Relaxed structures: Fm-3m Cu(111) on Pm-3m NbRh3(111)

13 cells of Cu(111) on 3 of NbRh3(111), with [3-41] along [1-21]; the film is strained by +3.9% and +3.9% in the plane and −2.6% along its normal. The learned potential PET-MAD placed the film on the substrate, for up to three pairs of terminations. DFT then relaxed up to 6 Å on each side of the interface, with the rest of the substrate held and the rest of the film rigid, and the same atoms of each slab alone.

The interface (Cu78Nb18Rh54), relaxed in r2SCAN+rVV10:
150
Lattice="0 9.4542 0 -8.1876 -4.7271 0 0 0 38.4" pbc="T T F"
Rh -8.186 -3.129 7.6
Rh -6.844 -0.794 7.598
Rh -4.079 -0.799 7.598
Rh -1.385 -0.794 7.598
Rh -5.457 1.598 7.6
Rh -6.808 3.929 7.598
Rh -4.115 3.933 7.598
Rh -1.35 3.929 7.598
Rh -2.728 6.325 7.6
Nb -5.457 -3.15 7.698
Nb -8.187 1.577 7.698
Nb -2.728 1.577 7.698
Nb -2.734 -1.573 9.701
Nb -5.463 3.155 9.701
Nb -0.005 3.155 9.701
Rh -6.828 -3.939 9.805
Rh -5.46 -1.572 9.805
Rh -6.822 0.787 9.805
Rh -4.098 0.788 9.805
Rh -1.364 0.787 9.805
Rh -2.73 3.155 9.805
Rh -4.093 5.514 9.805
Rh -1.369 5.515 9.805
Rh -0.001 7.882 9.805
Rh -6.823 -2.364 12.025
Rh -4.094 -2.364 12.025
Nb -5.458 0 12.025
Rh -2.729 0 12.025
Nb 0 0 12.025
Rh -6.823 2.364 12.025
Rh -4.094 2.364 12.025
Rh -1.365 2.364 12.025
Rh -5.458 4.727 12.025
Nb -2.729 4.727 12.025
Rh 0 4.727 12.025
Rh -1.365 7.091 12.025
Rh -6.829 -0.789 14.231
Rh -4.093 -0.786 14.238
Rh -1.365 -0.785 14.239
Nb -8.186 1.575 14.196
Rh -5.461 1.575 14.237
Nb -2.727 1.576 14.2
Rh -0.003 1.579 14.235
Rh -6.818 3.937 14.233
Rh -4.094 3.94 14.236
Rh -1.365 3.944 14.241
Nb -5.457 6.301 14.193
Rh -2.733 6.311 14.234
Rh -5.463 -1.585 16.446
Rh -6.831 0.766 16.448
Rh -8.162 3.152 16.45
Rh -6.809 5.51 16.442
Rh -4.094 5.525 16.446
Rh -4.093 0.779 16.456
Rh -1.351 0.789 16.452
Rh -2.733 3.156 16.456
Rh -1.375 5.536 16.451
Nb -5.457 3.141 16.58
Nb -0.001 3.152 16.58
Nb -2.72 7.882 16.581
Nb -5.468 -0.046 18.566
Nb -8.138 4.739 18.564
Nb -2.759 4.752 18.57
Rh -6.828 -2.405 18.688
Rh -4.105 -2.329 18.691
Rh -2.698 0.03 18.676
Rh -6.768 2.27 18.675
Rh -4.067 2.325 18.675
Rh -1.394 2.361 18.676
Rh -5.411 4.722 18.688
Rh -0.089 4.724 18.663
Rh -1.304 7.165 18.661
Cu -5.829 -1.648 20.873
Cu -3.482 -0.976 20.859
Cu -1.086 -0.383 20.868
Cu -5.245 1.179 20.864
Cu -2.708 1.592 20.861
Cu -0.11 2.213 20.855
Cu -4.539 3.535 20.858
Cu -1.789 4.005 20.867
Cu -6.528 5.26 20.874
Cu -3.972 5.908 20.879
Cu -7.518 0.213 20.967
Cu -7.269 2.877 20.977
Cu -1.536 6.476 20.98
Cu -8.004 -3.943 22.86
Cu -5.443 -3.123 22.868
Cu -7.327 -1.357 22.873
Cu -4.874 -0.503 22.86
Cu -2.372 0.14 22.89
Cu -6.686 1.327 22.927
Cu -4.145 2.028 22.885
Cu -1.623 2.626 22.887
Cu -6.024 3.824 22.883
Cu -3.454 4.519 22.862
Cu -0.965 5.177 22.927
Cu -2.982 7.072 22.888
Cu -0.487 7.757 22.927
Cu -6.93 -2.803 24.861
Cu -4.433 -2.017 24.867
Cu -6.319 -0.219 24.874
Cu -3.798 0.52 24.881
Cu -1.259 1.202 24.881
Cu -8.181 1.592 24.9
Cu -5.639 2.346 24.884
Cu -3.114 3.058 24.878
Cu -0.614 3.744 24.885
Cu -7.541 4.119 24.872
Cu -4.999 4.881 24.867
Cu -2.497 5.61 24.874
Cu -1.916 8.147 24.887
Cu -5.901 -1.675 26.868
Cu -3.381 -0.948 26.868
Cu -0.862 -0.22 26.868
Cu -7.79 0.143 26.868
Cu -5.271 0.87 26.868
Cu -2.751 1.598 26.868
Cu -0.232 2.325 26.868
Cu -7.16 2.689 26.868
Cu -4.641 3.416 26.868
Cu -2.122 4.143 26.868
Cu -6.53 5.234 26.868
Cu -4.011 5.961 26.868
Cu -1.492 6.689 26.868
Cu -7.994 -3.856 28.854
Cu -5.475 -3.129 28.854
Cu -7.365 -1.311 28.854
Cu -4.845 -0.583 28.854
Cu -2.326 0.144 28.854
Cu -6.735 1.235 28.854
Cu -4.215 1.962 28.854
Cu -1.696 2.689 28.854
Cu -6.105 3.78 28.854
Cu -3.586 4.507 28.854
Cu -1.066 5.235 28.854
Cu -2.956 7.053 28.854
Cu -0.437 7.78 28.854
Cu -6.946 -2.765 30.823
Cu -4.426 -2.038 30.823
Cu -6.316 -0.219 30.823
Cu -3.796 0.508 30.823
Cu -1.277 1.235 30.823
Cu -5.686 2.326 30.823
Cu -3.167 3.053 30.823
Cu -0.647 3.781 30.823
Cu -7.575 4.144 30.823
Cu -5.056 4.871 30.823
Cu -2.537 5.599 30.823
Cu -0.018 6.326 30.823
Cu -1.907 8.144 30.823

The strained slab of Fm-3m Cu(111) alone (Cu78), relaxed in r2SCAN+rVV10:
78
Lattice="0 9.4542 0 -8.1876 -4.7271 0 0 0 23.04" pbc="T T F"
Cu -5.857 -1.674 6.574
Cu -3.338 -0.947 6.574
Cu -0.819 -0.219 6.574
Cu -7.747 0.144 6.574
Cu -5.228 0.872 6.574
Cu -2.708 1.599 6.574
Cu -0.189 2.326 6.574
Cu -7.117 2.69 6.574
Cu -4.598 3.417 6.574
Cu -2.078 4.144 6.574
Cu -6.487 5.235 6.574
Cu -3.968 5.962 6.574
Cu -1.449 6.69 6.574
Cu -7.957 -3.855 8.543
Cu -5.438 -3.127 8.543
Cu -7.327 -1.309 8.543
Cu -4.808 -0.582 8.543
Cu -2.289 0.145 8.543
Cu -6.698 1.236 8.543
Cu -4.178 1.963 8.543
Cu -1.659 2.691 8.543
Cu -6.068 3.781 8.543
Cu -3.549 4.509 8.543
Cu -1.029 5.236 8.543
Cu -2.919 7.054 8.543
Cu -0.399 7.781 8.543
Cu -6.908 -2.762 10.527
Cu -4.389 -2.035 10.527
Cu -6.279 -0.217 10.527
Cu -3.759 0.51 10.527
Cu -1.24 1.237 10.527
Cu -8.168 1.601 10.527
Cu -5.649 2.328 10.527
Cu -3.129 3.055 10.527
Cu -0.61 3.783 10.527
Cu -7.538 4.146 10.527
Cu -5.019 4.874 10.527
Cu -2.5 5.601 10.527
Cu -1.87 8.146 10.527
Cu -5.859 -1.671 12.511
Cu -3.34 -0.944 12.511
Cu -0.821 -0.217 12.511
Cu -7.749 0.147 12.511
Cu -5.23 0.874 12.511
Cu -2.71 1.601 12.511
Cu -0.191 2.329 12.511
Cu -7.119 2.692 12.511
Cu -4.6 3.419 12.511
Cu -2.081 4.147 12.511
Cu -6.489 5.238 12.511
Cu -3.97 5.965 12.511
Cu -1.451 6.692 12.511
Cu -7.953 -3.852 14.497
Cu -5.434 -3.125 14.497
Cu -7.324 -1.307 14.497
Cu -4.804 -0.58 14.497
Cu -2.285 0.147 14.497
Cu -6.694 1.238 14.497
Cu -4.175 1.966 14.497
Cu -1.655 2.693 14.497
Cu -6.064 3.784 14.497
Cu -3.545 4.511 14.497
Cu -1.025 5.238 14.497
Cu -2.915 7.056 14.497
Cu -0.396 7.784 14.497
Cu -6.905 -2.761 16.465
Cu -4.385 -2.034 16.465
Cu -6.275 -0.216 16.465
Cu -3.756 0.511 16.465
Cu -1.236 1.239 16.465
Cu -8.164 1.602 16.465
Cu -5.645 2.33 16.465
Cu -3.126 3.057 16.465
Cu -0.607 3.784 16.465
Cu -7.534 4.148 16.465
Cu -5.015 4.875 16.465
Cu -2.496 5.602 16.465
Cu -1.866 8.148 16.465
